Relaxed point defects in In3GaO6 (Ia-3)

Each is one defect in a periodic cell, named by the atoms that it adds and removes. Nearby atoms may have rearranged, and its site needn't be the most stable one. Unless it was free, the lattice is the bulk crystal's, which may come from another functional.

One interstitial Mn atom (Ga8In24MnO48, charge +3, atomic moments summing to 3.8 μB), loosely relaxed in r2SCAN:
81
Lattice="0 0 -9.9355 0 9.9355 0 9.9355 0 0" pbc="T T T"
In 2.505 7.787 -9.927
O 3.642 1.284 -9.095
O 6.274 3.699 -9.092
O 1.316 6.286 -9.076
O 8.616 8.637 -9.069
O 6.189 0.915 -8.692
O 0.867 3.702 -8.705
O 5.81 6.303 -8.667
O 4.096 8.58 -8.676
O 9.115 1.267 -8.624
O 3.674 4.116 -8.632
O 8.613 5.753 -8.649
O 1.207 9.158 -8.421
In 4.939 2.544 -7.822
In 9.843 7.249 -7.814
In 7.502 9.788 -7.596
In 2.165 4.994 -7.461
In 7.021 4.976 -7.463
In 3.065 0.007 -7.444
Mn 0.096 0.135 -7.261
In 9.857 2.787 -7.143
In 4.923 7.388 -7.082
O 1.475 0.878 -6.309
O 5.83 3.643 -6.251
O 8.59 4.157 -6.253
O 3.68 5.821 -6.272
O 9.082 8.578 -6.304
O 6.206 9.013 -6.259
O 4.186 1.349 -6.226
O 0.859 6.267 -6.232
O 8.84 1.15 -5.99
O 1.317 3.694 -5.836
O 6.282 6.238 -5.822
O 3.653 8.65 -5.806
In 2.535 2.175 -4.97
In 7.435 2.853 -4.975
In 2.482 7.101 -4.953
Ga 0.014 4.99 -4.917
Ga 4.969 4.978 -4.947
In 7.415 7.771 -4.926
Ga 4.962 9.932 -4.926
Ga 9.91 9.932 -4.652
O 6.366 1.27 -4.147
O 3.654 3.713 -4.109
O 8.62 6.254 -4.089
O 1.315 8.665 -4.038
O 0.892 1.352 -3.679
O 9.066 3.622 -3.716
O 6.247 4.106 -3.651
O 4.102 6.307 -3.689
O 5.824 8.619 -3.675
O 3.71 0.884 -3.644
O 1.288 5.837 -3.633
O 8.629 9.036 -3.596
In 4.981 2.511 -2.864
In 0.025 7.405 -2.797
In 2.175 0.027 -2.457
In 2.856 4.972 -2.485
In 7.795 4.962 -2.497
In 7.053 9.93 -2.474
In 0.01 2.522 -2.129
In 4.965 7.438 -2.127
O 8.622 0.88 -1.34
O 5.811 1.332 -1.323
O 4.101 3.637 -1.29
O 1.282 4.113 -1.342
O 6.238 5.822 -1.342
O 9.062 6.286 -1.272
O 3.681 9.063 -1.32
O 0.879 8.604 -1.219
O 1.296 1.275 -0.871
O 8.607 3.681 -0.881
O 3.64 6.244 -0.868
O 6.284 8.664 -0.848
Ga 9.87 9.922 -0.168
Ga 4.931 0.021 -0.074
In 7.395 2.17 -0.066
Ga 0.001 4.968 -0.061
In 2.488 2.843 -0.028
Ga 4.952 4.968 -0.031
In 7.416 7.064 -0.027

One interstitial Mn atom (Ga8In24MnO48, charge +1, atomic moments summing to 3.9 μB), loosely relaxed in r2SCAN:
81
Lattice="0 0 -9.9355 0 9.9355 0 9.9355 0 0" pbc="T T T"
In 2.523 7.787 -9.886
O 3.575 1.281 -9.053
O 6.283 3.698 -9.081
O 1.313 6.226 -9.075
O 8.527 8.596 -9.064
Mn 0.928 0.934 -9.009
O 0.889 3.573 -8.659
O 5.831 6.28 -8.654
O 6.227 0.868 -8.628
O 3.718 4.148 -8.61
O 8.655 5.803 -8.615
O 4.171 8.609 -8.642
O 8.954 1.491 -8.532
O 1.406 8.956 -8.454
In 4.956 2.487 -7.817
In 9.925 7.419 -7.788
In 2.123 4.957 -7.455
In 7.083 4.957 -7.451
In 7.788 0.054 -7.418
In 2.976 9.872 -7.334
In 4.995 7.429 -7.083
In 9.874 2.608 -6.963
O 1.281 0.888 -6.367
O 5.827 3.638 -6.254
O 3.686 5.825 -6.302
O 9.062 8.633 -6.274
O 6.256 9.081 -6.289
O 4.146 1.331 -6.224
O 8.628 4.168 -6.236
O 0.86 6.285 -6.244
O 8.611 1.298 -5.767
O 1.332 3.718 -5.793
O 6.296 6.242 -5.829
O 3.703 8.628 -5.773
Ga 4.994 0 -4.95
Ga 9.933 0.001 -4.975
In 2.488 2.123 -4.984
Ga 4.965 4.964 -4.975
In 2.489 7.082 -4.984
In 7.454 7.81 -4.979
In 7.43 2.857 -4.944
Ga 0 4.993 -4.948
O 6.279 1.286 -4.111
O 3.639 3.686 -4.114
O 8.594 6.239 -4.122
O 1.326 8.655 -4.138
O 3.698 0.859 -3.657
O 0.868 1.313 -3.715
O 9.082 3.653 -3.685
O 1.286 5.83 -3.661
O 4.11 6.297 -3.698
O 5.821 8.594 -3.703
O 6.242 4.11 -3.644
O 8.653 9.06 -3.637
In 4.957 2.489 -2.857
In 9.933 7.403 -2.915
In 2.857 4.998 -2.511
In 7.81 4.963 -2.487
In 2.154 9.925 -2.523
In 7.026 9.933 -2.538
In 0.053 2.522 -2.154
In 4.962 7.455 -2.131
O 8.597 0.878 -1.414
O 5.804 1.327 -1.286
O 4.166 3.704 -1.313
O 1.297 4.173 -1.332
O 6.238 5.82 -1.348
O 9.059 6.305 -1.289
O 0.879 8.526 -1.346
O 3.668 9.063 -1.307
O 1.491 1.408 -0.986
O 8.635 3.669 -0.879
O 3.653 6.256 -0.858
O 6.303 8.653 -0.881
Ga 9.532 9.53 -0.412
In 2.607 2.977 -0.066
In 7.42 2.154 -0.016
Ga 0.002 4.967 -0.009
Ga 4.992 4.994 -0.005
In 7.402 7.026 -0.009
Ga 4.965 9.934 -0.003

One interstitial Mn atom (Ga8In24MnO48, charge +5, atomic moments summing to 3.8 μB), loosely relaxed in r2SCAN:
81
Lattice="0 0 -9.9355 0 9.9355 0 9.9355 0 0" pbc="T T T"
O 6.276 3.673 -9.065
O 1.303 6.208 -9.069
O 8.593 8.604 -9.067
O 3.21 1.36 -8.887
Mn 1.259 1.255 -8.689
O 5.852 6.296 -8.67
O 4.13 8.617 -8.665
O 1.296 9.244 -8.688
O 6.213 0.872 -8.636
O 9.251 1.251 -8.645
O 1.07 3.191 -8.575
O 3.729 4.158 -8.643
O 8.679 5.762 -8.642
In 4.925 2.501 -7.787
In 9.893 7.392 -7.778
In 7.065 4.956 -7.469
In 2.156 4.924 -7.439
In 7.799 9.925 -7.44
In 3.043 9.77 -7.277
In 5.008 7.402 -7.089
In 9.772 2.666 -6.901
O 1.375 1.073 -6.758
O 3.695 5.817 -6.309
O 0.876 6.274 -6.27
O 6.258 9.056 -6.302
O 4.158 1.298 -6.213
O 5.82 3.631 -6.246
O 8.584 4.196 -6.216
O 9.087 8.633 -6.25
O 8.624 1.275 -5.807
O 1.298 3.729 -5.782
O 6.293 6.22 -5.834
O 3.724 8.583 -5.743
In 2.502 2.155 -5.019
Ga 4.962 4.962 -4.98
In 2.471 7.065 -4.987
In 7.427 7.78 -4.969
In 7.403 2.85 -4.931
Ga 9.926 5.008 -4.928
Ga 5.011 9.925 -4.933
Ga 9.803 9.89 -4.863
O 1.296 8.678 -4.18
O 6.295 1.269 -4.089
O 3.632 3.696 -4.124
O 8.597 6.243 -4.12
O 3.671 0.877 -3.665
O 0.871 1.306 -3.732
O 9.056 3.639 -3.68
O 4.104 6.295 -3.72
O 5.82 8.597 -3.697
O 6.22 4.106 -3.648
O 1.27 5.852 -3.645
O 8.613 9.043 -3.607
In 4.956 2.473 -2.877
In 9.924 7.434 -2.9
In 2.159 9.891 -2.55
In 2.851 5.01 -2.538
In 7.778 4.971 -2.511
In 7.038 9.925 -2.503
In 4.968 7.431 -2.159
In 9.926 2.5 -2.141
O 4.199 3.728 -1.359
O 8.602 0.874 -1.349
O 5.758 1.301 -1.261
O 1.276 4.132 -1.321
O 6.242 5.824 -1.343
O 9.041 6.331 -1.325
O 0.872 8.591 -1.338
O 3.684 9.088 -1.308
O 8.634 3.69 -0.851
O 3.638 6.26 -0.883
O 6.325 8.618 -0.894
O 1.255 1.294 -0.697
Ga 9.687 9.687 -0.255
In 2.67 3.039 -0.173
Ga 9.891 5.073 -0.134
In 7.391 2.162 -0.05
Ga 5.008 5.013 -0.014
In 7.433 7.044 -0.015
In 2.497 7.797 -0.016
Ga 5.062 9.812 -0.048

One interstitial Mn atom (Ga8In24MnO48, charge +2, atomic moments summing to 4.7 μB), loosely relaxed in r2SCAN:
81
Lattice="0 0 -9.9355 0 9.9355 0 9.9355 0 0" pbc="T T T"
In 2.491 7.797 -9.928
O 3.706 1.305 -9.15
O 6.283 3.688 -9.101
O 1.314 6.233 -9.116
O 8.622 8.602 -9.109
O 6.233 0.878 -8.657
O 0.849 3.676 -8.697
O 8.592 5.719 -8.682
O 5.811 6.286 -8.666
O 4.155 8.584 -8.705
O 3.674 4.11 -8.62
O 9.109 1.211 -8.543
O 1.301 9.066 -8.539
In 9.823 7.216 -7.898
In 4.978 2.536 -7.833
In 3.118 0.045 -7.53
In 2.133 4.979 -7.456
In 7.036 4.958 -7.461
In 7.639 9.851 -7.518
In 9.894 2.654 -7.12
In 4.93 7.412 -7.094
Mn 0.37 9.737 -6.911
O 1.577 1.229 -6.66
O 8.937 8.465 -6.354
O 8.612 4.123 -6.283
O 3.663 5.842 -6.29
O 0.842 6.308 -6.262
O 6.203 9.039 -6.271
O 4.244 1.34 -6.236
O 5.826 3.649 -6.248
O 8.745 1.202 -5.772
O 1.301 3.753 -5.796
O 6.261 6.234 -5.834
O 3.607 8.682 -5.842
In 2.547 2.189 -5.022
In 7.44 2.845 -4.969
Ga 4.949 4.983 -4.965
In 2.449 7.132 -4.983
Ga 4.969 0.01 -4.941
Ga 9.93 4.991 -4.943
In 7.379 7.762 -4.933
Ga 9.743 0.121 -4.472
O 6.329 1.279 -4.1
O 3.65 3.719 -4.117
O 8.606 6.255 -4.098
O 1.235 8.729 -4.098
O 3.682 0.897 -3.664
O 0.907 1.402 -3.676
O 9.06 3.64 -3.69
O 6.238 4.115 -3.659
O 4.077 6.321 -3.708
O 5.797 8.623 -3.682
O 1.281 5.871 -3.648
O 8.563 9.006 -3.534
In 4.973 2.515 -2.854
In 0.014 7.405 -2.8
In 2.168 0.03 -2.461
In 2.841 4.984 -2.499
In 7.788 4.957 -2.495
In 7.021 0.01 -2.443
In 0.004 2.527 -2.104
In 4.945 7.439 -2.137
O 1.281 4.111 -1.352
O 8.649 0.863 -1.32
O 5.822 1.353 -1.292
O 4.089 3.652 -1.296
O 6.226 5.825 -1.349
O 9.058 6.269 -1.281
O 0.879 8.613 -1.268
O 3.685 9.071 -1.333
O 1.309 1.278 -0.859
O 8.598 3.67 -0.869
O 3.632 6.25 -0.87
O 6.275 8.655 -0.866
Ga 4.969 0.013 -0.07
Ga 9.931 4.937 -0.056
Ga 9.909 9.909 -0.068
In 7.448 2.131 -0.008
In 2.481 2.849 -0.012
Ga 4.948 4.966 -0.027
In 7.408 7.065 -0.033

One interstitial Mn atom (Ga8In24MnO48, charge +4, atomic moments summing to 2.9 μB), relaxed in r2SCAN:
81
Lattice="0 0 -9.9355 0 9.9355 0 9.9355 0 0" pbc="T T T"
O 6.27 3.677 -9.073
O 1.302 6.208 -9.069
O 8.595 8.601 -9.072
O 3.203 1.366 -8.89
Mn 1.253 1.249 -8.695
O 5.847 6.301 -8.67
O 4.141 8.619 -8.666
O 1.301 9.245 -8.693
O 6.212 0.873 -8.636
O 9.252 1.245 -8.641
O 1.067 3.185 -8.569
O 3.726 4.167 -8.643
O 8.674 5.766 -8.638
In 4.922 2.508 -7.791
In 9.891 7.388 -7.777
In 7.058 4.958 -7.465
In 2.15 4.921 -7.433
In 7.803 9.93 -7.438
In 3.051 9.778 -7.286
In 5.005 7.395 -7.082
In 9.78 2.655 -6.893
O 1.379 1.068 -6.762
O 5.817 3.629 -6.254
O 3.687 5.816 -6.311
O 0.868 6.27 -6.266
O 9.088 8.632 -6.252
O 6.26 9.06 -6.306
O 4.167 1.297 -6.214
O 8.587 4.195 -6.222
O 8.625 1.274 -5.798
O 1.298 3.726 -5.773
O 6.293 6.219 -5.834
O 3.719 8.586 -5.744
In 2.509 2.15 -5.02
Ga 4.961 4.962 -4.979
In 2.475 7.058 -4.983
In 7.423 7.778 -4.971
In 7.397 2.858 -4.935
Ga 9.923 5.007 -4.919
Ga 5.021 9.922 -4.933
Ga 9.805 9.883 -4.863
O 1.3 8.674 -4.177
O 6.301 1.27 -4.093
O 3.629 3.688 -4.125
O 8.598 6.245 -4.115
O 3.675 0.869 -3.67
O 0.871 1.304 -3.733
O 9.06 3.635 -3.679
O 4.105 6.296 -3.72
O 5.826 8.598 -3.694
O 6.22 4.106 -3.647
O 1.27 5.848 -3.64
O 8.617 9.045 -3.606
In 4.958 2.477 -2.884
In 9.927 7.429 -2.901
In 2.162 9.891 -2.555
In 2.858 5.006 -2.544
In 7.777 4.969 -2.515
In 7.036 9.929 -2.508
In 4.967 7.426 -2.161
In 9.932 2.503 -2.138
O 4.199 3.722 -1.356
O 8.601 0.87 -1.347
O 5.761 1.305 -1.266
O 1.275 4.142 -1.318
O 6.245 5.828 -1.343
O 9.043 6.332 -1.321
O 0.868 8.594 -1.34
O 3.684 9.089 -1.309
O 8.633 3.687 -0.851
O 3.634 6.261 -0.879
O 6.327 8.622 -0.893
O 1.25 1.299 -0.697
Ga 9.685 9.685 -0.256
In 2.659 3.048 -0.164
In 7.386 2.164 -0.05
Ga 9.883 5.075 -0.132
Ga 5.066 9.814 -0.055
Ga 5.007 5.022 -0.018
In 7.428 7.042 -0.012
In 2.5 7.801 -0.01
